Relaxed structures from a DFT study of P on Si's site at the perfect screw dislocation in SiC (F-43m)

They can include metastable forms and reference structures, such as a clean host or a free molecule. Learned potentials proposed many of the starting structures, and made any amorphous part.

The defect in the perfect supercell (C288PSi287, charge -1), relaxed in r2SCAN:
576
Lattice="16.0065 -15.0911 0 16.0065 15.0911 0 0 0 12.3218" pbc="T T T"
C 16.006 -13.204 0.001
Si 17.786 -12.575 0
C 12.449 -10.691 0.001
C 17.786 -10.688 0
Si 14.228 -10.061 0
Si 19.564 -10.06 0
C 8.892 -8.176 0.001
C 14.229 -8.175 0
Si 10.671 -7.546 0.001
Si 16.007 -7.545 -0.001
Si 21.344 -7.545 0.001
C 10.671 -5.66 0
C 16.008 -5.659 -0.001
Si 7.114 -5.031 0.001
Si 12.449 -5.03 0
Si 17.785 -5.029 -0.001
Si 23.122 -5.019 0.016
C 7.114 -3.144 0
C 12.449 -3.144 0
C 17.785 -3.143 -0.001
C 23.119 -3.143 0.001
C 28.457 -3.143 0.003
Si 3.558 -2.515 0.001
Si 8.892 -2.516 0
Si 14.227 -2.515 -0.001
Si 19.56 -2.513 0
Si 24.889 -2.52 0.017
C 3.557 -0.628 0.001
C 8.892 -0.629 0
C 14.227 -0.628 0
C 19.562 -0.628 0
C 30.234 -0.629 0.002
Si 0.002 0.002 0.002
Si 5.336 0 0
Si 10.671 -0.001 0
Si 16.005 0.001 0
Si 21.339 0.002 0.002
Si 26.678 -0.001 0.004
C 5.335 1.887 0
C 10.671 1.887 0
C 16.006 1.887 0
C 21.341 1.886 0.001
C 26.677 1.882 0.001
Si 7.113 2.514 0
Si 12.449 2.514 0
Si 17.784 2.516 0.001
Si 23.119 2.514 0.001
Si 28.456 2.514 0.002
C 7.114 4.403 -0.001
C 12.449 4.404 0
C 17.784 4.402 0.001
C 23.12 4.4 0.001
Si 8.891 5.023 0.001
Si 14.229 5.029 0.001
Si 19.563 5.031 0.002
Si 24.899 5.03 0.001
C 8.892 6.917 0.001
C 14.227 6.918 0.001
C 19.563 6.917 0.002
Si 16.008 7.545 0.002
Si 21.342 7.545 0.001
C 16.005 9.432 0.002
C 21.341 9.431 0.001
Si 17.786 10.061 0.002
C 17.785 11.947 0.002
Si 14.235 12.58 0.003
Si 15.118 -12.575 1.541
C 15.118 -10.689 1.54
C 20.453 -10.689 1.54
Si 11.56 -10.061 1.541
Si 16.896 -10.06 1.54
C 11.56 -8.175 1.541
C 16.897 -8.173 1.539
C 22.232 -8.174 1.54
Si 8.003 -7.546 1.541
Si 13.339 -7.545 1.54
Si 18.675 -7.545 1.539
C 8.003 -5.66 1.541
C 13.339 -5.659 1.54
C 18.679 -5.658 1.537
C 24.009 -5.659 1.542
Si 9.781 -5.031 1.54
Si 15.117 -5.03 1.539
Si 20.455 -5.028 1.54
Si 25.773 -5.019 1.548
C 4.446 -3.144 1.541
C 9.781 -3.144 1.54
C 15.117 -3.143 1.54
C 20.453 -3.143 1.54
C 25.788 -3.143 1.543
Si 6.225 -2.516 1.541
Si 11.56 -2.515 1.54
Si 16.894 -2.514 1.54
Si 22.226 -2.511 1.546
Si 27.569 -2.51 1.546
C 0.889 -0.629 1.542
C 6.224 -0.629 1.54
C 11.56 -0.628 1.54
C 16.895 -0.628 1.54
C 22.231 -0.629 1.541
C 27.567 -0.629 1.543
Si 2.668 0 1.541
Si 8.003 -0.001 1.54
Si 13.338 0 1.54
Si 18.672 0.001 1.541
Si 24.009 -0.003 1.542
Si 29.347 0.002 1.543
C 2.668 1.887 1.54
C 8.003 1.887 1.54
C 13.338 1.888 1.54
C 18.673 1.887 1.541
C 24.011 1.882 1.54
C 29.345 1.886 1.542
Si 4.446 2.515 1.54
Si 9.781 2.514 1.54
Si 15.117 2.516 1.541
Si 20.451 2.516 1.542
Si 25.788 2.514 1.542
C 9.781 4.403 1.54
C 15.116 4.403 1.541
C 20.452 4.402 1.542
C 25.788 4.4 1.541
Si 6.223 5.029 1.541
Si 11.558 5.032 1.538
Si 16.896 5.031 1.542
Si 22.231 5.03 1.542
C 11.555 6.93 1.534
C 16.894 6.918 1.542
C 22.231 6.916 1.542
Si 8 7.542 1.544
Si 13.339 7.546 1.539
Si 18.674 7.546 1.542
C 13.326 9.433 1.536
C 18.673 9.432 1.542
Si 15.116 10.063 1.54
Si 20.453 10.06 1.542
C 15.116 11.948 1.542
Si 16.898 12.577 1.542
C 16.006 -13.204 3.081
Si 17.785 -12.576 3.081
C 12.45 -10.69 3.081
C 17.785 -10.689 3.08
Si 14.228 -10.06 3.081
Si 19.563 -10.061 3.08
C 8.893 -8.175 3.081
C 14.229 -8.174 3.08
C 19.564 -8.174 3.08
Si 10.671 -7.546 3.081
Si 16.007 -7.545 3.08
Si 21.34 -7.546 3.081
C 10.671 -5.66 3.081
C 16.008 -5.659 3.079
C 21.343 -5.659 3.08
Si 7.114 -5.031 3.081
Si 12.45 -5.03 3.08
Si 17.786 -5.029 3.079
Si 23.116 -5.028 3.086
C 7.114 -3.144 3.081
C 12.449 -3.144 3.08
C 17.785 -3.143 3.08
C 23.12 -3.143 3.082
C 28.456 -3.143 3.083
Si 3.557 -2.515 3.082
Si 8.892 -2.516 3.08
Si 14.227 -2.514 3.08
Si 19.561 -2.514 3.081
Si 24.896 -2.511 3.087
C 3.557 -0.629 3.081
C 8.892 -0.629 3.08
C 14.227 -0.627 3.08
C 19.563 -0.628 3.081
C 24.899 -0.629 3.082
C 30.234 -0.628 3.083
Si 0.001 0.001 3.082
Si 5.335 -0.001 3.081
Si 10.67 0 3.08
Si 16.005 0.001 3.08
Si 21.34 0.002 3.082
Si 26.678 0.002 3.084
C 5.335 1.887 3.08
C 10.67 1.888 3.08
C 16.005 1.888 3.081
C 21.342 1.886 3.082
C 26.678 1.886 3.082
Si 7.113 2.514 3.08
Si 12.448 2.517 3.079
Si 17.784 2.516 3.081
Si 23.12 2.514 3.082
Si 28.456 2.516 3.082
C 7.113 4.402 3.08
C 12.446 4.408 3.079
C 17.784 4.402 3.082
C 23.121 4.4 3.081
Si 8.891 5.028 3.081
Si 14.227 5.032 3.08
Si 19.563 5.031 3.082
Si 24.899 5.03 3.082
C 8.891 6.917 3.08
C 14.224 6.92 3.08
C 19.562 6.917 3.082
Si 10.667 7.546 3.081
Si 16.005 7.546 3.081
Si 21.342 7.545 3.082
C 10.67 9.433 3.072
C 16 9.433 3.081
C 21.341 9.431 3.082
Si 12.449 10.065 3.082
Si 17.783 10.061 3.082
C 17.784 11.947 3.082
Si 14.23 12.578 3.083
Si 15.118 -12.575 4.622
C 15.117 -10.689 4.621
C 20.452 -10.689 4.62
Si 11.56 -10.06 4.622
Si 16.895 -10.06 4.621
C 11.561 -8.175 4.621
C 16.896 -8.174 4.62
C 22.231 -8.174 4.62
Si 8.003 -7.546 4.622
Si 13.339 -7.545 4.621
Si 18.673 -7.545 4.62
C 8.003 -5.66 4.621
C 13.34 -5.659 4.62
C 18.675 -5.659 4.62
C 24.01 -5.659 4.621
Si 9.782 -5.031 4.621
Si 15.118 -5.03 4.62
Si 20.45 -5.029 4.62
Si 25.784 -5.027 4.622
C 4.445 -3.144 4.622
C 9.781 -3.144 4.621
C 15.117 -3.143 4.62
C 20.452 -3.144 4.621
C 25.789 -3.144 4.623
Si 6.224 -2.516 4.621
Si 11.56 -2.515 4.62
Si 16.894 -2.514 4.62
Si 22.227 -2.513 4.622
Si 27.568 -2.512 4.623
C 0.889 -0.629 4.622
C 6.224 -0.629 4.621
C 11.56 -0.628 4.62
C 16.895 -0.628 4.62
C 22.231 -0.628 4.622
C 27.567 -0.628 4.623
Si 2.668 0 4.621
Si 8.003 -0.001 4.62
Si 13.337 0.002 4.62
Si 18.673 0.001 4.621
Si 24.008 0.002 4.623
Si 29.346 0.002 4.622
C 2.667 1.887 4.621
C 8.003 1.887 4.62
C 13.337 1.89 4.62
C 18.674 1.887 4.622
C 24.01 1.886 4.623
C 29.345 1.887 4.622
Si 4.446 2.515 4.62
Si 9.781 2.514 4.62
Si 15.116 2.517 4.621
Si 20.452 2.516 4.622
Si 25.788 2.516 4.622
C 9.78 4.403 4.62
C 15.115 4.404 4.621
C 20.452 4.401 4.622
C 25.788 4.401 4.622
Si 6.223 5.029 4.62
Si 11.558 5.032 4.621
Si 16.895 5.031 4.622
Si 22.231 5.029 4.622
C 11.557 6.921 4.621
C 16.892 6.918 4.622
C 22.231 6.915 4.622
Si 8 7.544 4.621
Si 13.337 7.547 4.622
Si 18.673 7.546 4.622
C 13.334 9.434 4.623
C 18.67 9.432 4.622
Si 15.115 10.062 4.623
Si 20.451 10.06 4.622
C 15.116 11.948 4.623
Si 16.896 12.577 4.622
C 16.006 -13.205 6.162
Si 17.785 -12.576 6.161
C 12.45 -10.69 6.162
C 17.785 -10.689 6.161
Si 14.228 -10.06 6.161
Si 19.563 -10.061 6.16
C 8.893 -8.176 6.162
C 14.229 -8.174 6.161
C 19.564 -8.174 6.16
Si 10.671 -7.546 6.162
Si 16.007 -7.545 6.161
Si 21.34 -7.546 6.16
C 10.671 -5.66 6.161
C 16.008 -5.659 6.161
C 21.342 -5.659 6.161
Si 7.114 -5.031 6.161
Si 12.45 -5.03 6.161
Si 17.785 -5.03 6.161
Si 23.116 -5.029 6.157
C 7.114 -3.144 6.161
C 12.449 -3.144 6.16
C 17.785 -3.143 6.161
C 23.12 -3.144 6.162
C 28.455 -3.143 6.163
Si 3.557 -2.515 6.162
Si 8.892 -2.516 6.161
Si 14.227 -2.514 6.16
Si 19.561 -2.514 6.161
Si 24.895 -2.511 6.158
C 3.556 -0.629 6.162
C 8.892 -0.629 6.161
C 14.227 -0.627 6.16
C 19.563 -0.629 6.162
C 24.899 -0.629 6.163
C 30.234 -0.629 6.163
Si 0.001 0.001 6.162
Si 5.335 -0.001 6.161
Si 10.67 0 6.16
Si 16.005 0.001 6.16
Si 21.34 0.002 6.162
Si 26.678 0.002 6.162
C 5.335 1.886 6.161
C 10.67 1.888 6.16
C 16.005 1.888 6.161
C 21.342 1.886 6.163
C 26.678 1.886 6.163
Si 7.113 2.514 6.16
Si 12.448 2.517 6.161
Si 17.784 2.516 6.161
Si 23.12 2.514 6.163
Si 28.456 2.516 6.162
C 7.113 4.402 6.16
C 12.446 4.407 6.162
C 17.784 4.402 6.162
C 23.121 4.399 6.163
Si 8.89 5.028 6.16
Si 14.227 5.032 6.162
Si 19.563 5.031 6.162
Si 24.899 5.03 6.163
C 8.891 6.917 6.161
C 14.223 6.92 6.163
C 19.562 6.917 6.162
Si 10.667 7.545 6.162
Si 16.005 7.546 6.163
Si 21.342 7.545 6.162
C 10.669 9.433 6.172
C 16 9.433 6.165
C 21.341 9.431 6.162
Si 12.448 10.064 6.163
Si 17.783 10.061 6.163
C 17.784 11.947 6.162
Si 14.229 12.578 6.162
Si 15.118 -12.575 7.702
C 15.118 -10.689 7.702
C 20.453 -10.689 7.701
Si 11.56 -10.061 7.702
Si 16.896 -10.06 7.701
C 11.56 -8.175 7.702
C 16.897 -8.174 7.701
C 22.231 -8.174 7.7
Si 8.003 -7.546 7.702
Si 13.339 -7.546 7.701
Si 18.675 -7.545 7.701
C 8.003 -5.66 7.702
C 13.339 -5.659 7.701
C 18.678 -5.658 7.703
C 24.009 -5.66 7.7
Si 9.781 -5.031 7.701
Si 15.117 -5.03 7.701
Si 20.454 -5.028 7.701
Si 25.773 -5.02 7.696
C 4.446 -3.144 7.702
C 9.781 -3.144 7.701
C 15.117 -3.143 7.7
C 20.452 -3.144 7.702
C 25.788 -3.143 7.702
Si 6.225 -2.516 7.702
Si 11.56 -2.516 7.701
Si 16.894 -2.514 7.701
Si 22.226 -2.512 7.698
Si 27.569 -2.511 7.699
C 0.889 -0.629 7.703
C 6.224 -0.629 7.701
C 11.56 -0.629 7.7
C 16.895 -0.628 7.701
C 22.231 -0.629 7.703
C 27.567 -0.63 7.703
Si 2.668 0 7.702
Si 8.003 -0.001 7.701
Si 13.338 0 7.7
Si 18.672 0.001 7.701
Si 24.009 -0.003 7.703
Si 29.347 0.002 7.702
C 2.667 1.887 7.702
C 8.003 1.887 7.701
C 13.338 1.888 7.7
C 18.673 1.887 7.702
C 24.011 1.881 7.706
C 29.345 1.886 7.703
Si 4.446 2.515 7.701
Si 9.781 2.513 7.7
Si 15.116 2.516 7.701
Si 20.451 2.516 7.702
Si 25.788 2.514 7.703
C 9.781 4.403 7.701
C 15.116 4.403 7.701
C 20.452 4.401 7.702
C 25.788 4.399 7.703
Si 6.223 5.029 7.699
Si 11.557 5.031 7.704
Si 16.895 5.03 7.702
Si 22.231 5.03 7.703
C 11.554 6.929 7.708
C 16.894 6.917 7.702
C 22.231 6.916 7.702
Si 8 7.542 7.697
Si 13.338 7.546 7.705
Si 18.674 7.545 7.702
C 13.324 9.433 7.71
C 18.672 9.432 7.702
Si 15.115 10.063 7.706
Si 20.453 10.06 7.702
C 15.116 11.947 7.703
Si 16.897 12.577 7.703
C 16.006 -13.205 9.242
Si 17.786 -12.575 9.242
C 12.449 -10.692 9.243
C 17.786 -10.688 9.241
Si 14.228 -10.061 9.242
Si 19.564 -10.06 9.241
C 8.892 -8.176 9.242
C 14.228 -8.175 9.242
C 19.567 -8.172 9.241
Si 10.671 -7.546 9.242
Si 16.006 -7.545 9.241
Si 21.343 -7.545 9.239
C 10.671 -5.66 9.242
C 16.008 -5.659 9.241
C 21.354 -5.658 9.247
Si 7.114 -5.031 9.242
Si 12.449 -5.031 9.241
Si 17.785 -5.029 9.241
Si 23.122 -5.019 9.226
C 7.114 -3.144 9.242
C 12.449 -3.144 9.241
C 17.785 -3.143 9.241
C 23.119 -3.143 9.242
C 28.456 -3.143 9.243
Si 3.558 -2.515 9.242
Si 8.892 -2.516 9.241
Si 14.227 -2.515 9.241
Si 19.56 -2.513 9.241
Si 24.889 -2.521 9.228
C 3.557 -0.628 9.242
C 8.892 -0.629 9.241
C 14.227 -0.628 9.241
C 19.562 -0.628 9.242
C 30.234 -0.629 9.243
Si 0.002 0.001 9.243
Si 5.336 0 9.242
Si 10.671 -0.001 9.241
Si 16.005 0.001 9.241
Si 21.339 0.002 9.242
Si 26.678 -0.002 9.242
C 5.335 1.887 9.241
C 10.671 1.887 9.241
C 16.005 1.887 9.241
C 21.341 1.886 9.243
C 26.677 1.882 9.244
Si 7.113 2.514 9.241
Si 12.449 2.514 9.241
Si 17.784 2.516 9.242
Si 23.119 2.514 9.244
Si 28.456 2.514 9.243
C 7.114 4.403 9.241
C 12.449 4.403 9.241
C 17.784 4.402 9.242
C 23.12 4.399 9.243
Si 8.891 5.023 9.24
Si 14.229 5.029 9.242
Si 19.563 5.03 9.243
Si 24.899 5.029 9.243
C 8.892 6.916 9.24
C 14.227 6.918 9.243
C 19.563 6.917 9.243
Si 16.008 7.545 9.243
Si 21.342 7.545 9.243
C 16.005 9.432 9.243
C 21.341 9.431 9.242
Si 17.786 10.061 9.243
C 17.785 11.947 9.243
Si 14.235 12.579 9.243
C 24.903 -0.642 9.25
Si 10.665 7.531 9.251
C 10.64 9.453 9.294
Si 12.461 10.071 9.253
Si 15.117 -12.577 10.783
C 15.117 -10.691 10.782
C 20.456 -10.685 10.781
Si 11.56 -10.062 10.783
Si 16.896 -10.061 10.781
C 11.56 -8.175 10.782
C 16.897 -8.174 10.781
C 22.24 -8.162 10.781
Si 8.003 -7.546 10.783
Si 13.339 -7.546 10.782
Si 18.675 -7.545 10.781
C 8.003 -5.66 10.782
C 13.339 -5.659 10.781
C 18.678 -5.658 10.781
C 24.07 -5.637 10.781
Si 9.781 -5.031 10.782
Si 15.117 -5.03 10.781
Si 20.453 -5.027 10.781
P 25.787 -5.03 10.783
C 25.788 -3.208 10.784
C 4.446 -3.144 10.783
C 9.781 -3.144 10.781
C 15.117 -3.143 10.781
C 20.452 -3.143 10.782
Si 6.225 -2.516 10.782
Si 11.56 -2.516 10.781
Si 16.894 -2.514 10.781
Si 22.225 -2.511 10.783
Si 27.584 -2.521 10.784
C 0.889 -0.628 10.783
C 6.224 -0.629 10.782
C 11.56 -0.629 10.781
C 16.895 -0.628 10.781
C 22.23 -0.629 10.783
C 27.558 -0.642 10.784
Si 2.669 0.001 10.782
Si 8.003 -0.001 10.781
Si 13.338 0 10.781
Si 18.672 0.001 10.782
Si 24.007 -0.002 10.784
Si 29.345 -0.003 10.784
C 2.669 1.888 10.782
C 8.003 1.887 10.781
C 13.338 1.888 10.781
C 18.673 1.887 10.782
C 24.01 1.882 10.784
C 29.342 1.882 10.783
Si 4.447 2.517 10.781
Si 9.781 2.512 10.781
Si 15.117 2.515 10.782
Si 20.451 2.516 10.783
Si 25.788 2.514 10.784
C 9.781 4.402 10.781
C 15.116 4.402 10.782
C 20.452 4.402 10.783
C 25.788 4.399 10.783
Si 6.228 5.032 10.781
Si 11.561 5.023 10.781
Si 16.896 5.03 10.783
Si 22.231 5.03 10.783
C 11.561 6.917 10.782
C 16.895 6.917 10.783
C 22.231 6.916 10.783
Si 8.014 7.531 10.781
Si 13.343 7.542 10.783
Si 18.675 7.545 10.783
C 13.339 9.432 10.783
C 18.673 9.432 10.783
Si 15.124 10.062 10.784
Si 20.453 10.061 10.783
C 15.117 11.948 10.784
Si 16.899 12.578 10.783
C 19.567 -8.172 12.32
C 21.355 -5.658 12.314
C 24.902 -0.641 12.317
Si 10.665 7.531 12.312
C 10.641 9.454 12.271
Si 12.462 10.072 12.314
